Relaxed point defects in AlTi2Ag2 (I4/mmm)

Each is one defect in a periodic cell, named by the atoms that it adds and removes. Nearby atoms may have rearranged, and its site needn't be the most stable one. Unless it was free, the lattice is the bulk crystal's, which may come from another functional.

One Ti vacancy (Ag40Al20Ti39, net moment 3 μB), relaxed in r2SCAN:
99
Lattice="-2.8729 -8.6186 0 8.6186 -2.8729 0 -2.8729 -20.11 20.2747" pbc="T T T"
Al 0.002 -8.618 0
Al 2.874 -8.617 0.003
Al 5.745 -8.617 0.001
Al 0.002 -5.747 0.004
Al 2.873 -5.747 0.009
Al 5.744 -5.745 0.004
Al 0 -2.875 0.001
Al 2.872 -2.875 0.004
Al 5.744 -2.873 0
Ti 4.314 -12.924 1.933
Ti -1.44 -10.051 1.934
Ti 1.436 -10.055 1.938
Ti 4.313 -10.059 1.934
Ti -1.441 -7.186 1.933
Ti 1.435 -7.189 1.949
Ti 4.315 -7.184 1.95
Ti 7.182 -7.182 1.938
Ti 1.43 -4.309 1.948
Ti 4.31 -4.303 1.949
Ag 2.874 -14.372 4.024
Ag -2.871 -11.485 4.02
Ag 0.008 -11.491 4.024
Ag 2.879 -11.493 4.019
Ag 5.745 -11.492 4.026
Ag -0.007 -8.617 4.019
Ag 2.864 -8.62 4.025
Ag 5.742 -8.625 4.02
Ag -0.002 -5.738 4.024
Ag 2.872 -5.746 4.028
Ag 1.427 -15.823 6.129
Ag 4.31 -15.801 6.126
Ag -1.426 -12.905 6.129
Ag 1.459 -12.938 6.129
Ag 1.437 -10.055 6.125
Ag 1.415 -7.171 6.129
Ag 4.333 -12.913 6.15
Ag 4.326 -10.079 6.152
Ag 7.159 -10.069 6.15
Ag -1.451 -10.03 6.152
Ti -0.037 -17.23 8.207
Ti 2.872 -17.242 8.198
Ti 0 -14.363 8.208
Ti 2.867 -14.402 8.206
Ti 5.747 -14.359 8.197
Ti -2.866 -14.326 8.206
Ti 0.039 -11.498 8.207
Ti 2.877 -11.493 8.197
Ti -0.002 -8.616 8.198
Al -1.436 -18.673 10.138
Al 1.427 -18.67 10.114
Al 4.313 -18.665 10.115
Al -1.448 -15.786 10.141
Al 1.421 -15.812 10.141
Al 4.309 -15.801 10.137
Al -1.421 -12.916 10.141
Al 1.449 -12.944 10.141
Al 4.305 -12.936 10.115
Al -1.428 -10.058 10.114
Ti 2.876 -22.964 12.035
Ti 0.019 -20.114 12.035
Ti 2.869 -17.257 12.036
Ti -2.893 -17.234 12.036
Ti -2.837 -20.116 12.079
Ti 2.872 -20.111 12.091
Ti -0.037 -17.231 12.081
Ti 5.751 -17.2 12.081
Ti 0 -14.364 12.081
Ti 2.867 -14.402 12.082
Ag 1.436 -24.419 14.148
Ag 1.437 -21.552 14.145
Ag 4.314 -21.545 14.144
Ag -1.437 -18.674 14.147
Ag 1.43 -18.675 14.144
Ag 4.307 -18.668 14.144
Ag -4.307 -21.536 14.151
Ag -1.427 -21.55 14.151
Ag -1.447 -15.798 14.151
Ag 1.433 -15.811 14.151
Ag -0.001 -25.857 16.259
Ag 2.873 -25.853 16.263
Ag -2.872 -22.984 16.259
Ag 0.001 -22.985 16.263
Ag 2.874 -22.981 16.26
Ag -2.87 -20.11 16.262
Ag 0.003 -20.111 16.26
Ag 2.873 -20.11 16.255
Ag 5.744 -20.108 16.26
Ag -0.002 -17.237 16.263
Ti -1.435 -27.291 18.339
Ti 1.436 -27.289 18.339
Ti -4.31 -24.419 18.341
Ti -1.436 -24.422 18.342
Ti 1.435 -24.42 18.341
Ti 4.309 -24.419 18.339
Ti -1.434 -21.548 18.339
Ti 1.436 -21.547 18.339
Ti 4.31 -21.545 18.336
Ti -1.434 -18.672 18.338
Al -2.873 -20.109 20.269
